Relaxed point defects in SrGeO3 (Pm-3m)

Each is one defect in a periodic cell, named by the atoms that it adds and removes. Nearby atoms may have rearranged, and its site needn't be the most stable one. Unless it was free, the lattice is the bulk crystal's, which may come from another functional.

Ga in place of one Ge atom (GaGe15O48Sr16, charge +1), loosely relaxed in r2SCAN:
80
Lattice="7.6058 7.6058 0 7.6058 0 -7.6058 0 7.6058 -7.6058" pbc="T T T"
O 8.946 7.95 -13.311
O 7.866 9.1 -13.304
Ga 9.712 9.712 -13.311
O 13.262 11.395 -13.31
O 11.406 13.276 -13.311
Ge 13.297 13.285 -13.311
O 9.484 5.81 -11.485
O 5.784 9.48 -11.469
O 5.702 5.695 -11.396
Sr 11.419 7.632 -11.374
O 13.308 9.516 -11.392
Sr 7.643 11.41 -11.38
Sr 11.433 11.432 -11.359
Sr 15.178 11.389 -11.387
O 9.522 13.308 -11.391
Sr 11.396 15.175 -11.386
Sr 7.568 7.574 -11.313
O 9.609 9.603 -11.314
O 5.712 3.802 -9.48
O 3.807 5.701 -9.476
Ge 5.704 5.697 -9.493
O 7.606 5.698 -9.49
Ge 9.513 5.717 -9.512
O 1.909 7.599 -9.503
O 5.698 7.598 -9.488
O 9.516 7.599 -9.517
Ge 5.719 9.507 -9.51
O 7.605 9.508 -9.521
Ge 9.528 9.522 -9.493
Ge 13.323 9.507 -9.505
Ge 9.512 13.322 -9.506
O 11.451 9.516 -9.393
O 9.515 11.451 -9.383
Sr 3.833 3.813 -7.603
Sr 7.641 3.804 -7.636
O 5.695 5.686 -7.582
O 9.527 5.704 -7.626
Sr 3.815 7.635 -7.643
Sr 7.609 7.604 -7.613
Sr 11.396 7.572 -7.631
O 5.714 9.518 -7.624
O 9.476 9.472 -7.603
Sr 7.573 11.385 -7.63
O 5.794 1.877 -7.548
O 1.884 5.815 -7.531
Ge 5.565 1.842 -5.707
O 5.822 3.73 -5.705
O 9.421 3.9 -5.704
Ge 1.856 5.533 -5.705
Ge 5.733 5.722 -5.705
O 7.61 5.746 -5.709
Ge 9.509 5.726 -5.705
O 3.744 5.812 -5.704
O 5.759 7.6 -5.706
O 9.528 7.598 -5.705
O 13.256 7.576 -5.705
O 3.897 9.389 -5.708
Ge 5.728 9.498 -5.705
O 7.604 9.529 -5.698
Ge 9.479 9.467 -5.706
O 11.362 9.516 -5.712
O 9.546 11.343 -5.71
O 7.59 13.216 -5.708
Sr 3.832 3.815 -3.808
O 5.7 5.686 -3.829
Sr 7.61 7.602 -3.797
O 9.49 9.476 -3.808
O 3.846 1.91 -2.009
O 1.912 3.845 -2.025
O -0.001 1.903 -1.903
Ge 1.921 1.916 -1.918
O 5.712 3.802 -1.932
O 3.807 5.702 -1.938
Ge 5.704 5.698 -1.918
O 7.605 5.698 -1.914
O 5.699 7.598 -1.922
O 1.993 1.995 -0.097
Sr 3.828 3.821 -0.054
Sr 7.57 7.579 -0.098
O 5.697 5.693 -0.015

Ga in place of one Ge atom (GaGe34O105Sr35, charge -1), relaxed in r2SCAN:
175
Lattice="0 -7.6058 -11.4087 7.6058 -11.4087 0 -11.4087 0 7.6058" pbc="T T T"
O 3.803 -17.111 -9.51
Ge 5.705 -17.112 -9.508
O 5.681 -15.198 -9.508
Ge 1.901 -13.308 -9.508
O 3.798 -13.299 -9.51
O 1.898 -11.408 -9.511
O -0.013 -9.529 -9.509
Ge 1.9 -9.507 -9.508
O -1.921 -7.617 -9.509
O 1.912 -17.11 -7.61
O 5.687 -17.112 -7.596
Sr 0.003 -15.208 -7.601
Sr 3.807 -15.208 -7.605
O -1.898 -13.303 -7.609
O 1.902 -13.305 -7.608
Sr -0.001 -11.404 -7.605
Sr 3.802 -11.405 -7.604
O -1.906 -9.508 -7.605
O 1.9 -9.529 -7.594
Sr -3.799 -7.607 -7.606
Sr 0.014 -7.591 -7.622
Ge -1.901 -17.112 -5.703
O 0.013 -17.111 -5.726
Ge 1.904 -17.112 -5.705
O -1.901 -15.199 -5.722
O 1.906 -15.208 -5.709
O 5.701 -15.208 -5.701
O -3.804 -13.305 -5.707
Ge -1.9 -13.307 -5.706
O 0.003 -13.306 -5.707
Ge 1.901 -13.311 -5.703
O 3.803 -13.307 -5.704
Ge 5.705 -13.31 -5.705
O -5.704 -11.408 -5.707
O -1.902 -11.405 -5.712
O 1.902 -11.412 -5.696
Ge -5.705 -9.506 -5.704
O -3.803 -9.509 -5.705
Ge -1.901 -9.506 -5.706
O -0.004 -9.51 -5.702
Ge 1.9 -9.509 -5.703
O 3.804 -9.511 -5.702
O -5.701 -7.608 -5.708
O -1.906 -7.609 -5.7
O 1.9 -7.618 -5.685
O -3.803 -5.704 -5.705
Ge -1.904 -5.704 -5.703
O -0.013 -5.705 -5.682
O -1.899 -17.115 -3.862
Sr -3.786 -15.225 -3.789
Sr -0.014 -15.226 -3.787
Sr 3.799 -15.21 -3.802
O -5.708 -13.306 -3.806
O -1.9 -13.287 -3.814
O 1.906 -13.309 -3.804
O 5.702 -13.309 -3.803
Sr -7.605 -11.404 -3.806
Sr -3.802 -11.412 -3.804
Sr 0.001 -11.413 -3.803
Sr 3.804 -11.409 -3.803
O -9.508 -9.526 -3.816
O -5.7 -9.511 -3.806
O -1.902 -9.511 -3.801
O 1.898 -9.514 -3.8
Sr -11.394 -7.59 -3.788
Sr -7.621 -7.591 -3.787
Sr -3.807 -7.609 -3.803
Sr -0.003 -7.609 -3.807
O -5.686 -5.704 -3.813
O -1.913 -5.706 -3.798
O 1.9 -5.709 -3.802
Sr -0.003 -3.802 -3.807
O -3.862 -17.11 -1.905
O -1.898 -15.153 -1.903
Ge -5.705 -13.307 -1.901
O -3.813 -13.293 -1.901
Ge -1.9 -13.311 -1.901
O 0.013 -13.288 -1.9
Ge 1.904 -13.308 -1.9
O 3.806 -13.304 -1.902
Ge 5.705 -13.308 -1.901
O -5.704 -11.408 -1.901
O -1.898 -11.408 -1.898
O 1.91 -11.405 -1.898
O 5.702 -11.409 -1.905
O -7.596 -9.525 -1.902
Ge -5.704 -9.509 -1.901
O -3.799 -9.518 -1.899
Ge -1.901 -9.509 -1.901
O 0 -9.509 -1.898
Ge 1.903 -9.508 -1.902
O 3.8 -9.503 -1.91
O -9.511 -7.666 -1.899
O -5.682 -7.619 -1.901
O -1.903 -7.607 -1.899
O 1.898 -7.606 -1.903
Ga -9.508 -5.706 -1.901
O -7.547 -5.708 -1.899
Ge -5.705 -5.705 -1.9
O -3.803 -5.705 -1.897
Ge -1.903 -5.704 -1.901
O -0.002 -5.707 -1.903
Ge 1.901 -5.705 -1.903
O -5.685 -3.791 -1.899
O -1.905 -3.804 -1.902
O -0.004 -1.905 -1.906
Sr -3.788 -15.226 -0.015
O -5.709 -13.306 0.003
O -1.9 -13.29 0.013
O 1.905 -13.307 0.003
Sr -3.803 -11.412 0.003
Sr 0.003 -11.413 0.003
Sr 3.807 -11.409 -0.001
O -5.701 -9.511 0.003
O -1.899 -9.508 0.002
O 1.903 -9.504 0
O 5.682 -9.505 -0.013
Sr -7.622 -7.592 -0.014
Sr -3.807 -7.608 0.003
Sr 0 -7.605 0
Sr 3.807 -7.602 -0.004
O -5.684 -5.706 0.013
O -1.903 -5.707 0
O 1.899 -5.703 -0.002
Sr -7.621 -3.819 -0.014
Sr -3.807 -3.802 0.001
Sr -0.004 -3.798 -0.003
O -1.906 -1.904 -0.003
O -9.51 -5.704 0.059
O -3.806 -13.305 1.905
Ge -1.901 -13.309 1.904
O 0.003 -13.306 1.906
O -5.705 -11.408 1.904
O -1.899 -11.404 1.912
O 1.905 -11.407 1.901
Ge -5.706 -9.506 1.901
O -3.801 -9.507 1.905
Ge -1.901 -9.506 1.903
O 0.002 -9.504 1.903
Ge 1.903 -9.507 1.901
O -5.702 -7.609 1.906
O -1.898 -7.605 1.902
O 1.903 -7.604 1.899
Ge -9.508 -5.705 1.901
O -7.595 -5.705 1.922
Ge -5.703 -5.705 1.904
O -3.8 -5.707 1.909
Ge -1.903 -5.703 1.902
O 0 -5.702 1.899
O -9.509 -3.792 1.921
O -5.702 -3.802 1.905
O -1.91 -3.806 1.899
Ge -5.705 -1.903 1.901
O -3.806 -1.907 1.902
Ge -1.904 -1.903 1.9
Sr -3.804 -11.407 3.806
Sr 0.003 -11.409 3.807
O -5.71 -9.507 3.8
O -1.9 -9.501 3.803
Sr -7.605 -7.607 3.799
Sr -3.803 -7.604 3.807
O -5.698 -5.703 3.806
Sr -7.605 -3.803 3.799
Sr -3.804 -3.802 3.803
O -9.507 -1.902 3.803
O -5.702 -1.901 3.803
O -1.901 -11.418 5.683
Ge -5.706 -9.506 5.702
O -3.814 -9.505 5.685
O -5.707 -7.602 5.7
O -7.607 -5.704 5.701
Ge -5.703 -5.704 5.705
O -9.51 -3.807 5.695
Ge -9.507 -1.902 5.702
O -7.603 -1.906 5.7

Cu in place of one Ge atom (CuGe15O48Sr16, charge -3), loosely relaxed in r2SCAN:
80
Lattice="7.6058 7.6058 0 7.6058 0 -7.6058 0 7.6058 -7.6058" pbc="T T T"
Sr 7.669 7.66 -15.151
Sr 11.346 11.348 -15.148
Cu 9.507 9.505 -13.311
Ge 13.31 13.308 -13.31
Sr 7.668 7.663 -11.472
Sr 11.347 7.661 -11.477
Sr 7.666 11.349 -11.476
Sr 11.348 11.351 -11.47
Sr 7.589 3.815 -11.392
O 5.704 5.706 -11.406
Sr 3.817 7.589 -11.393
O 9.508 9.509 -11.297
O 5.707 3.809 -9.509
O 9.506 3.825 -9.513
O 3.811 5.7 -9.506
Ge 5.704 5.702 -9.507
O 7.596 5.705 -9.508
Ge 9.507 5.702 -9.507
O 5.699 7.596 -9.503
O 9.508 7.578 -9.505
O 3.829 9.511 -9.516
Ge 5.704 9.505 -9.508
O 7.579 9.5 -9.5
Ge 9.507 9.504 -9.498
O 11.433 9.509 -9.498
Ge 13.31 9.506 -9.508
O 15.186 9.502 -9.518
O 9.506 11.431 -9.499
Ge 9.506 13.307 -9.508
O 9.508 15.183 -9.518
Sr 3.818 3.815 -7.621
O 5.704 5.7 -7.611
O 9.507 5.758 -7.621
Sr 7.592 7.589 -7.622
Sr 11.421 7.589 -7.624
O 5.757 9.51 -7.621
O 9.505 9.502 -7.611
O 13.26 9.506 -7.621
Sr 7.591 11.422 -7.624
O 9.507 13.256 -7.621
Sr 7.666 3.743 -7.54
Sr 3.739 7.664 -7.54
Ge 5.68 1.899 -5.705
O 7.466 1.908 -5.705
O 5.663 3.819 -5.702
O 9.509 3.946 -5.705
Ge 1.9 5.674 -5.705
O 3.821 5.672 -5.705
Ge 5.704 5.702 -5.704
O 7.587 5.731 -5.705
Ge 9.508 5.73 -5.705
O 11.43 5.745 -5.705
O 1.898 7.458 -5.703
O 5.745 7.587 -5.708
O 9.497 7.619 -5.701
O 13.289 7.583 -5.708
O 3.941 9.497 -5.704
Ge 5.727 9.506 -5.706
O 7.617 9.514 -5.702
Ge 9.507 9.505 -5.705
O 11.396 9.495 -5.706
O 5.725 11.427 -5.702
O 9.515 11.391 -5.708
O 7.583 13.265 -5.705
O 1.902 1.903 -3.798
O 5.653 1.896 -3.79
Sr 3.819 3.815 -3.789
O 1.901 5.643 -3.789
O 5.703 5.705 -3.797
O 9.507 5.753 -3.789
Sr 7.589 7.587 -3.786
O 5.752 9.503 -3.79
Ge 1.901 1.898 -1.911
O 5.708 3.809 -1.907
O 3.811 5.699 -1.904
Ge 5.704 5.703 -1.901
O 7.596 5.703 -1.903
O 5.701 7.596 -1.9
O 1.9 1.898 -0.113
O 5.703 5.699 -0.003

Cu in place of one Ge atom (CuGe15O48Sr16, charge -1, atomic moments summing to 2 μB), loosely relaxed in r2SCAN:
80
Lattice="7.6058 7.6058 0 7.6058 0 -7.6058 0 7.6058 -7.6058" pbc="T T T"
Sr 7.629 7.626 -15.184
Sr 11.379 11.377 -15.186
O 9.398 7.542 -13.304
O 5.782 7.589 -13.317
Cu 9.506 9.506 -13.31
O 13.23 11.421 -13.306
O 9.616 11.469 -13.316
Ge 13.31 13.308 -13.31
Sr 7.599 3.809 -11.402
Sr 3.81 7.598 -11.398
Sr 7.629 7.631 -11.439
Sr 11.381 7.635 -11.435
O 5.732 9.489 -11.4
Sr 7.632 11.379 -11.436
Sr 11.383 11.379 -11.435
O 9.542 13.316 -11.4
O 13.268 13.312 -11.407
O 9.463 9.516 -11.349
O 7.599 5.81 -9.558
O 5.811 3.799 -9.507
O 9.403 3.812 -9.512
Ge 5.705 5.703 -9.508
Ge 9.506 5.701 -9.508
O 1.997 7.591 -9.528
O 5.6 7.605 -9.488
O 9.609 7.591 -9.506
O 13.204 7.605 -9.508
O 7.602 9.404 -9.452
Ge 5.703 9.505 -9.508
Ge 9.508 9.505 -9.503
Ge 13.309 9.505 -9.508
O 11.414 9.607 -9.537
O 5.809 11.405 -9.526
O 9.409 11.418 -9.488
O 11.416 13.208 -9.473
Ge 9.507 13.307 -9.508
Sr 7.637 3.775 -7.578
O 5.747 5.687 -7.608
O 9.462 5.726 -7.615
Sr 3.775 7.635 -7.581
Sr 7.596 7.594 -7.612
Sr 11.416 7.598 -7.616
O 5.677 9.523 -7.616
O 9.551 9.496 -7.605
O 13.255 9.507 -7.612
Sr 7.603 11.417 -7.615
Sr 11.413 11.412 -7.614
O 5.743 13.301 -7.609
O 9.473 13.302 -7.615
O 7.604 9.607 -5.75
Ge 5.696 1.9 -5.704
O 7.54 1.981 -5.744
O 2.005 3.795 -5.712
O 5.59 3.808 -5.693
O 7.597 5.613 -5.662
Ge 1.903 5.696 -5.705
Ge 5.705 5.702 -5.705
Ge 9.503 5.708 -5.705
O 3.81 5.791 -5.747
O 11.41 5.813 -5.743
O 5.814 7.596 -5.718
O 9.404 7.609 -5.697
O 3.867 9.424 -5.667
O 11.409 9.402 -5.661
Ge 5.711 9.504 -5.706
Ge 9.507 9.505 -5.705
O 7.603 13.196 -5.666
Sr 3.81 3.806 -3.795
O 1.949 5.68 -3.796
O 5.658 5.714 -3.802
Sr 7.595 7.595 -3.799
O 5.761 9.505 -3.798
O 9.46 9.512 -3.805
O 3.805 1.999 -1.957
Ge 1.9 1.9 -1.907
O 3.809 5.594 -1.853
Ge 5.703 5.703 -1.902
O 7.597 5.803 -1.937
O 7.599 9.403 -1.873
O 1.941 1.888 -0.061

Cu in place of one Ge atom (CuGe15O48Sr16, charge -2, atomic moments summing to 1 μB), loosely relaxed in r2SCAN:
80
Lattice="7.6058 7.6058 0 7.6058 0 -7.6058 0 7.6058 -7.6058" pbc="T T T"
Sr 7.634 7.641 -15.155
Sr 11.373 11.354 -15.163
O 9.42 7.533 -13.316
O 5.764 7.569 -13.306
Cu 9.506 9.506 -13.31
O 13.248 11.44 -13.316
O 9.596 11.478 -13.305
Ge 13.311 13.308 -13.311
Sr 7.635 7.653 -11.465
Sr 11.375 7.657 -11.455
Sr 11.377 11.364 -11.46
Sr 7.6 3.822 -11.398
Sr 3.811 7.589 -11.391
O 5.705 9.495 -11.381
Sr 7.639 11.351 -11.45
O 9.551 13.331 -11.397
O 13.252 13.299 -11.402
O 9.465 9.501 -11.333
O 7.6 5.828 -9.586
O 11.418 9.62 -9.569
O 5.825 3.804 -9.493
O 9.387 3.817 -9.529
Ge 5.706 5.702 -9.507
Ge 9.506 5.701 -9.508
O 2.004 7.585 -9.519
O 5.59 7.6 -9.491
O 9.624 7.587 -9.488
O 13.191 7.6 -9.522
O 7.603 9.396 -9.457
Ge 5.703 9.505 -9.508
Ge 9.509 9.506 -9.514
Ge 13.309 9.505 -9.508
O 5.819 11.41 -9.524
O 9.402 11.424 -9.497
O 11.418 13.2 -9.466
Ge 9.506 13.307 -9.507
Sr 7.644 3.753 -7.559
O 5.766 5.692 -7.613
O 9.437 5.714 -7.618
Sr 7.601 7.588 -7.627
Sr 11.415 7.585 -7.62
Sr 3.771 7.664 -7.567
O 5.705 9.518 -7.634
O 9.566 9.508 -7.609
O 13.197 9.496 -7.629
Sr 7.602 11.427 -7.624
Sr 11.404 11.421 -7.627
O 5.758 13.313 -7.614
O 9.465 13.287 -7.619
O 3.815 5.82 -5.766
O 11.405 5.811 -5.757
O 7.618 9.629 -5.766
Ge 5.658 1.904 -5.707
O 7.437 1.985 -5.747
O 2.024 3.797 -5.699
O 5.531 3.824 -5.7
Ge 1.902 5.709 -5.706
Ge 5.705 5.702 -5.705
Ge 9.504 5.695 -5.705
O 5.875 7.579 -5.712
O 9.386 7.607 -5.71
O 3.97 9.422 -5.663
Ge 5.75 9.5 -5.703
Ge 9.507 9.506 -5.705
O 7.608 13.196 -5.652
O 7.594 5.582 -5.643
O 11.396 9.382 -5.645
Sr 3.805 3.812 -3.777
O 1.972 5.692 -3.793
O 5.639 5.71 -3.797
Sr 7.603 7.585 -3.787
O 5.82 9.516 -3.781
O 9.445 9.498 -3.8
O 3.804 2.007 -1.953
Ge 1.9 1.9 -1.896
Ge 5.701 5.702 -1.903
O 7.595 5.81 -1.944
O 3.807 5.576 -1.825
O 7.596 9.389 -1.84
O 1.939 1.902 -0.077

K in place of one Sr atom (Ge16KO48Sr15, charge -1), loosely relaxed in r2SCAN:
80
Lattice="7.6058 7.6058 0 7.6058 0 -7.6058 0 7.6058 -7.6058" pbc="T T T"
Ge 9.496 9.49 -13.329
Ge 13.325 13.319 -13.329
O 9.527 7.602 -13.201
O 7.606 9.56 -13.216
O 13.283 11.407 -13.235
O 11.41 13.319 -13.245
O 5.775 5.779 -11.41
Sr 7.609 7.602 -11.429
O 5.638 9.427 -11.413
O 9.578 9.589 -11.417
Sr 11.412 11.407 -11.417
O 9.443 13.224 -11.417
O 9.53 7.602 -9.601
O 7.608 9.483 -9.585
O 13.328 11.404 -9.601
O 11.411 13.285 -9.591
Ge 5.704 5.698 -9.515
Ge 9.512 5.7 -9.517
O 13.243 7.603 -9.486
O 3.806 9.524 -9.454
Ge 5.705 9.507 -9.515
Ge 9.51 9.505 -9.517
Ge 13.325 9.491 -9.5
O 7.609 13.272 -9.498
Ge 9.498 13.32 -9.502
O 9.49 3.803 -9.439
O 7.608 5.721 -9.435
O 5.683 7.602 -9.423
O 11.408 9.527 -9.448
O 9.495 11.402 -9.437
O 5.725 2.017 -7.611
Sr 7.607 3.783 -7.616
O 5.633 5.615 -7.613
O 2.013 5.729 -7.612
O 9.584 5.787 -7.614
Sr 3.79 7.603 -7.613
Sr 7.611 7.607 -7.613
Sr 11.424 7.602 -7.612
O 9.442 9.421 -7.613
O 1.898 9.486 -7.611
O 5.776 9.589 -7.612
Sr 3.799 11.399 -7.61
Sr 7.607 11.418 -7.614
Sr 11.41 11.406 -7.61
O 5.611 13.204 -7.613
O 9.529 3.8 -5.787
O 7.608 5.676 -5.791
O 5.731 7.6 -5.8
O 3.807 9.482 -5.77
O 11.408 9.485 -5.775
O 9.535 11.401 -5.787
Ge 5.718 1.885 -5.723
Ge 1.892 5.713 -5.725
Ge 5.703 5.696 -5.71
Ge 9.512 5.698 -5.71
O 13.28 7.602 -5.735
Ge 5.704 9.507 -5.709
Ge 9.51 9.504 -5.707
O 7.61 13.236 -5.729
O 5.681 3.798 -5.623
O 3.804 5.721 -5.635
O 9.481 7.602 -5.625
O 7.606 9.526 -5.641
O 1.974 1.981 -3.807
Sr 3.805 3.8 -3.811
Sr 7.604 3.803 -3.804
O 1.838 5.618 -3.809
O 5.774 5.779 -3.814
Sr 3.806 7.603 -3.807
Sr 7.61 7.604 -3.795
Sr 11.414 7.601 -3.816
O 5.637 9.427 -3.811
Sr 7.604 11.408 -3.809
O 5.718 3.799 -1.989
O 3.807 5.674 -1.98
O 9.566 7.601 -2.019
O 7.608 9.525 -2.012
Ge 1.89 1.885 -1.896
Ge 5.72 5.713 -1.896
K 7.611 7.605 -0.008

K in place of one Sr atom (Ge16KO48Sr15, charge +1), loosely relaxed in r2SCAN:
80
Lattice="7.6058 7.6058 0 7.6058 0 -7.6058 0 7.6058 -7.6058" pbc="T T T"
O 9.067 7.93 -13.272
O 7.94 9.051 -13.273
Ge 9.701 9.698 -13.318
O 13.26 11.391 -13.29
O 11.395 13.244 -13.303
Ge 13.306 13.302 -13.333
O 9.477 5.778 -11.475
O 5.788 9.462 -11.475
O 5.706 5.713 -11.403
Sr 11.427 7.617 -11.372
O 13.305 9.506 -11.403
O 9.632 9.632 -11.386
Sr 7.623 11.422 -11.372
Sr 15.189 11.386 -11.39
O 9.52 13.294 -11.402
Sr 11.391 15.184 -11.388
Sr 7.555 7.549 -11.32
Sr 11.453 11.449 -11.345
O 7.612 1.953 -9.525
O 3.806 5.703 -9.498
Ge 5.699 5.696 -9.497
O 7.606 5.694 -9.482
Ge 9.513 5.711 -9.514
O 1.95 7.609 -9.531
O 5.705 7.601 -9.471
O 9.511 7.611 -9.547
Ge 5.715 9.51 -9.515
O 7.615 9.512 -9.542
Ge 9.531 9.527 -9.507
Ge 13.337 9.487 -9.49
O 13.309 11.408 -9.507
Ge 9.492 13.333 -9.491
O 11.439 9.516 -9.426
O 9.523 11.434 -9.421
Sr 7.613 3.807 -7.652
Sr 3.812 7.61 -7.652
O 5.738 1.943 -7.555
Sr 3.815 3.813 -7.613
O 1.938 5.739 -7.556
O 5.683 5.667 -7.579
O 9.528 5.71 -7.618
Sr 7.611 7.608 -7.615
Sr 11.411 7.573 -7.639
O 5.709 9.538 -7.619
O 9.483 9.47 -7.609
Sr 7.58 11.407 -7.636
Ge 5.54 1.845 -5.72
O 5.828 3.732 -5.678
O 9.391 3.85 -5.716
Ge 1.847 5.537 -5.721
Ge 5.728 5.725 -5.704
O 7.617 5.748 -5.714
Ge 9.512 5.737 -5.703
O 3.736 5.818 -5.688
O 5.741 7.614 -5.727
O 9.54 7.602 -5.702
O 13.206 7.589 -5.699
O 3.855 9.399 -5.71
Ge 5.743 9.508 -5.703
O 7.607 9.523 -5.709
Ge 9.476 9.472 -5.703
O 11.349 9.542 -5.701
O 9.534 11.345 -5.709
O 7.592 13.214 -5.688
Sr 3.812 3.812 -3.801
O 5.695 5.701 -3.835
Sr 7.611 7.608 -3.773
O 9.486 9.488 -3.805
O 3.833 1.909 -1.988
O 1.921 3.829 -1.982
O 5.701 3.799 -1.958
O 7.604 5.651 -1.962
O 5.658 7.6 -1.955
Ge 1.902 1.898 -1.899
O 3.802 5.703 -1.947
Ge 5.719 5.715 -1.903
Sr 3.844 3.84 -0.076
K 7.558 7.555 -0.093
O 2.029 2.018 -0.021
O 5.652 5.637 -0.018

C in place of one O atom (CGe16O47Sr16, charge -2), loosely relaxed in r2SCAN:
80
Lattice="7.6058 7.6058 0 7.6058 0 -7.6058 0 7.6058 -7.6058" pbc="T T T"
Sr 11.407 11.41 -15.207
O 11.417 13.19 -13.399
Ge 9.436 9.498 -13.344
Ge 13.3 13.314 -13.304
O 7.598 5.789 -13.225
O 11.383 9.603 -13.185
Sr 7.602 3.82 -11.399
Sr 7.6 7.623 -11.417
Sr 11.385 7.621 -11.412
Sr 11.379 11.408 -11.406
O 13.217 13.23 -11.402
O 9.603 13.389 -11.396
O 9.417 9.464 -11.339
O 5.796 9.567 -11.337
O 7.607 5.679 -9.608
O 5.731 7.597 -9.559
O 11.415 9.481 -9.643
O 9.541 11.417 -9.551
Ge 5.712 5.705 -9.507
Ge 9.5 5.703 -9.509
O 1.873 7.6 -9.455
Ge 5.7 9.509 -9.494
Ge 9.514 9.507 -9.497
Ge 13.299 9.508 -9.498
Ge 9.508 13.304 -9.509
O 7.607 1.926 -9.399
O 5.68 3.808 -9.446
O 3.807 5.731 -9.416
O 11.406 5.734 -9.421
O 9.477 7.597 -9.431
O 7.605 9.537 -9.355
O 5.669 11.42 -9.419
O 13.085 9.449 -7.652
O 2.137 9.564 -7.654
Sr 7.618 15.154 -7.656
Sr 3.827 3.8 -7.595
Sr 7.615 3.806 -7.598
O 9.424 5.661 -7.615
O 5.795 5.783 -7.616
Sr 3.806 7.594 -7.607
Sr 7.609 7.59 -7.614
Sr 11.406 7.589 -7.61
O 5.579 9.445 -7.597
O 9.632 9.568 -7.6
Sr 7.612 11.412 -7.605
O 9.418 13.237 -7.611
O 5.786 13.365 -7.611
C 7.611 1.746 -5.898
O 5.769 3.864 -5.755
O 3.808 5.605 -5.792
O 2.084 7.549 -5.759
O 9.611 7.61 -5.764
O 7.611 9.42 -5.817
O 5.797 11.4 -5.772
Ge 5.78 1.863 -5.726
Ge 1.911 5.711 -5.704
Ge 5.702 5.71 -5.704
Ge 9.513 5.717 -5.701
Ge 5.687 9.509 -5.698
Ge 9.526 9.514 -5.699
O 3.818 1.999 -5.582
O 9.441 3.877 -5.636
O 7.603 5.831 -5.617
O 5.606 7.615 -5.635
O 13.088 7.558 -5.636
O 9.415 11.415 -5.64
Sr 3.802 0.013 -3.79
Sr 3.833 3.806 -3.808
Sr 7.601 3.79 -3.828
O 5.615 5.66 -3.789
O 1.994 5.753 -3.795
Sr 7.601 7.607 -3.796
O 9.393 9.449 -3.804
O 5.821 9.571 -3.803
O 3.799 1.873 -2.04
O 1.932 3.806 -1.976
O 7.607 5.655 -2.009
O 5.741 7.602 -1.975
Ge 1.913 1.906 -1.894
Ge 5.705 5.702 -1.906

C in place of one O atom (CGe16O47Sr16, charge +2), loosely relaxed in r2SCAN:
80
Lattice="7.6058 7.6058 0 7.6058 0 -7.6058 0 7.6058 -7.6058" pbc="T T T"
O 9.79 11.575 -13.363
O 5.804 7.548 -13.345
O 8.337 8.082 -13.288
C 7.835 9.267 -13.302
Ge 9.681 9.827 -13.311
O 13.13 11.395 -13.292
Ge 13.309 13.3 -13.312
O 9.439 5.793 -11.481
O 5.716 5.697 -11.372
Sr 3.817 7.611 -11.392
Sr 11.435 7.596 -11.37
O 5.776 9.447 -11.395
O 13.267 9.497 -11.42
O 9.54 9.587 -11.407
Sr 15.194 11.379 -11.383
O 9.532 13.288 -11.397
Sr 11.459 11.468 -11.333
Sr 7.509 7.48 -11.165
O 9.56 7.607 -9.566
O 5.755 11.397 -9.562
O 5.763 3.793 -9.505
O 9.468 3.831 -9.533
Ge 5.691 5.683 -9.472
Ge 9.527 5.716 -9.495
O 1.948 7.602 -9.52
O 13.254 7.595 -9.529
Ge 5.715 9.503 -9.496
O 7.623 9.462 -9.491
Ge 9.525 9.517 -9.493
Ge 13.322 9.504 -9.519
O 11.425 9.56 -9.465
Ge 9.522 13.317 -9.517
O 11.409 13.261 -9.463
O 7.61 5.718 -9.428
O 5.657 7.593 -9.438
O 9.476 11.435 -9.407
Sr 7.616 3.857 -7.655
O 5.819 1.903 -7.618
O 9.478 1.907 -7.608
Sr 3.855 3.768 -7.604
O 5.683 5.661 -7.581
O 9.57 5.772 -7.619
Sr 3.831 7.591 -7.646
Sr 7.621 7.612 -7.583
Sr 11.434 7.609 -7.622
O 9.511 9.446 -7.601
O 5.703 9.544 -7.597
Sr 7.587 11.37 -7.632
O 1.873 5.857 -7.529
Ge 5.715 1.841 -5.705
O 2.067 3.716 -5.748
O 5.693 3.794 -5.67
Ge 1.879 5.496 -5.708
O 7.655 5.604 -5.725
Ge 5.732 5.701 -5.704
Ge 9.552 5.79 -5.704
O 3.732 5.869 -5.682
O 11.436 5.9 -5.685
O 5.808 7.6 -5.733
O 9.401 7.631 -5.658
O 3.772 9.259 -5.725
O 11.455 9.399 -5.724
Ge 5.735 9.506 -5.704
Ge 9.524 9.472 -5.704
O 7.61 9.619 -5.684
O 7.606 13.094 -5.722
O 1.95 1.924 -3.806
Sr 3.844 3.771 -3.808
Sr 7.612 3.858 -3.754
O 5.728 5.723 -3.825
Sr 7.614 7.61 -3.82
O 3.804 5.648 -1.98
O 7.62 9.455 -1.967
Ge 1.914 1.909 -1.913
O 3.815 1.95 -1.898
Ge 5.693 5.685 -1.934
O 7.609 5.708 -1.946
Sr 7.516 7.488 -0.229
Sr 3.859 3.857 -0.085
O 5.692 5.658 -0.039
